Relaxed crystal structures

S (Fddd), relaxed in HSE06+D3:
{"group": "Fddd", "origin": 2, "cell": {"a": 10.262, "b": 12.583, "c": 24.264}, "sites": [["S", "32h", 0.035, 0.2843, 0.4243], ["S", "32h", 0.0353, 0.0901, 0.8796], ["S", "32h", 0.044, 0.2664, 0.0032], ["S", "32h", 0.1064, 0.0455, 0.7001]]}

La5O2NS4 (C2/m), relaxed in HSE06+D3:
{"group": "C2/m", "cell": {"a": 15.522, "b": 4.041, "c": 16.45, "beta": 101.3}, "sites": [["La", "4i", 0.0175, 0, 0.1685], ["La", "4i", 0.0782, 0, 0.5941], ["La", "4i", 0.2684, 0, 0.2082], ["La", "4i", 0.3592, 0, 0.5862], ["La", "4i", 0.3745, 0, 0.9758], ["O", "4i", 0.1398, 0, 0.0968], ["O", "4i", 0.4969, 0, 0.0863], ["N", "4i", 0.0733, 0, 0.4506], ["S", "4i", 0.1775, 0, 0.8997], ["S", "4i", 0.2862, 0, 0.404], ["S", "4i", 0.3421, 0, 0.7564], ["S", "4i", 0.4556, 0, 0.2847]]}

Rb2AgPS4 (P-1), relaxed in HSE06+D3:
{"group": "P-1", "cell": {"a": 6.504, "b": 6.77, "c": 10.78, "alpha": 94.98, "beta": 108.04, "gamma": 110.97}, "sites": [["Rb", "2i", 0.0538, 0.0159, 0.3061], ["Rb", "2i", 0.3461, 0.7346, 0.1017], ["Ag", "2i", 0.2826, 0.5891, 0.417], ["P", "2i", 0.3684, 0.6444, 0.7359], ["S", "2i", 0.0741, 0.5636, 0.7867], ["S", "2i", 0.3399, 0.3675, 0.6244], ["S", "2i", 0.3381, 0.2319, 0.0957], ["S", "2i", 0.3752, 0.8705, 0.6215]]}

Rb2AgPS4 (P-1), relaxed in HSE06+D3:
{"group": "P-1", "cell": {"a": 6.26, "b": 7.041, "c": 11.466, "alpha": 83.57, "beta": 74.59, "gamma": 62.45}, "sites": [["Rb", "2i", 0.7663, 0.2165, 0.8917], ["Rb", "2i", 0.3716, 0.2948, 0.6129], ["Ag", "2i", 1.1366, 0.2146, 0.2939], ["P", "2i", 0.6344, 0.241, 0.2508], ["S", "2i", 0.2916, 0.4634, 0.3431], ["S", "2i", 0.5894, 0.0369, 0.1571], ["S", "2i", 0.8186, 0.3883, 0.1371], ["S", "2i", 0.8371, 0.0686, 0.3747]]}

Y3CuSiS7 (P63), relaxed in HSE06+D3:
{"group": "P6_3", "cell": {"a": 9.732, "c": 5.567}, "sites": [["Y", "6c", 0.1289, 0.358, 0], ["Cu", "2a", 0, 0, 0.4599], ["Si", "2b", "1/3", "2/3", 0.5869], ["S", "2b", "1/3", "2/3", 0.2129], ["S", "6c", 0.0946, 0.2604, 0.4797], ["S", "6c", 0.1045, 0.5824, 0.7362]]}

Cu2ZnGeSe2S2 (C2), relaxed in HSE06+D3:
{"group": "C2", "cell": {"a": 7.612, "b": 10.695, "c": 5.397, "beta": 134.54}, "sites": [["Cu", "2a", 0, 0, 0], ["Cu", "2b", 0, 0.7779, 0.5], ["Zn", "2b", 0, 0.2701, 0.5], ["Ge", "2a", 0, 0.5122, 0], ["S", "4c", 0.7409, 0.8905, 0.0019], ["Se", "4c", 0.2552, 0.1366, 0.4989]]}

PbCu2SiS4 (P3221), relaxed in HSE06+D3:
{"group": "P3_221", "cell": {"a": 5.97, "c": 14.972}, "sites": [["Pb", "3a", 0.4621, 0, "2/3"], ["Cu", "6c", 0.0797, 0.4109, 0.5782], ["Si", "3b", 0.284, 0, "1/6"], ["S", "6c", 0.0218, 0.51, 0.9448], ["S", "6c", 0.091, 0.7634, 0.5038]]}

La5O2NS4 (P21/m), relaxed in HSE06+D3:
{"group": "P2_1/m", "cell": {"a": 14.722, "b": 3.959, "c": 12.491, "beta": 130.89}, "sites": [["La", "2e", 0.1837, 0.25, 0.3703], ["La", "2e", 0.8914, 0.25, 0.2968], ["La", "2e", 0.1104, 0.25, 0.9615], ["La", "2e", 0.3893, 0.25, 0.0181], ["La", "2e", 0.5998, 0.25, 0.703], ["O", "2e", 0.9734, 0.25, 0.1826], ["O", "2e", 0.1834, 0.25, 0.8378], ["N", "2e", 0.3336, 0.25, 0.1536], ["S", "2e", 0.8542, 0.25, 0.8326], ["S", "2e", 0.6376, 0.25, 0.1565], ["S", "2e", 0.9024, 0.25, 0.5394], ["S", "2e", 0.6115, 0.25, 0.4795]]}
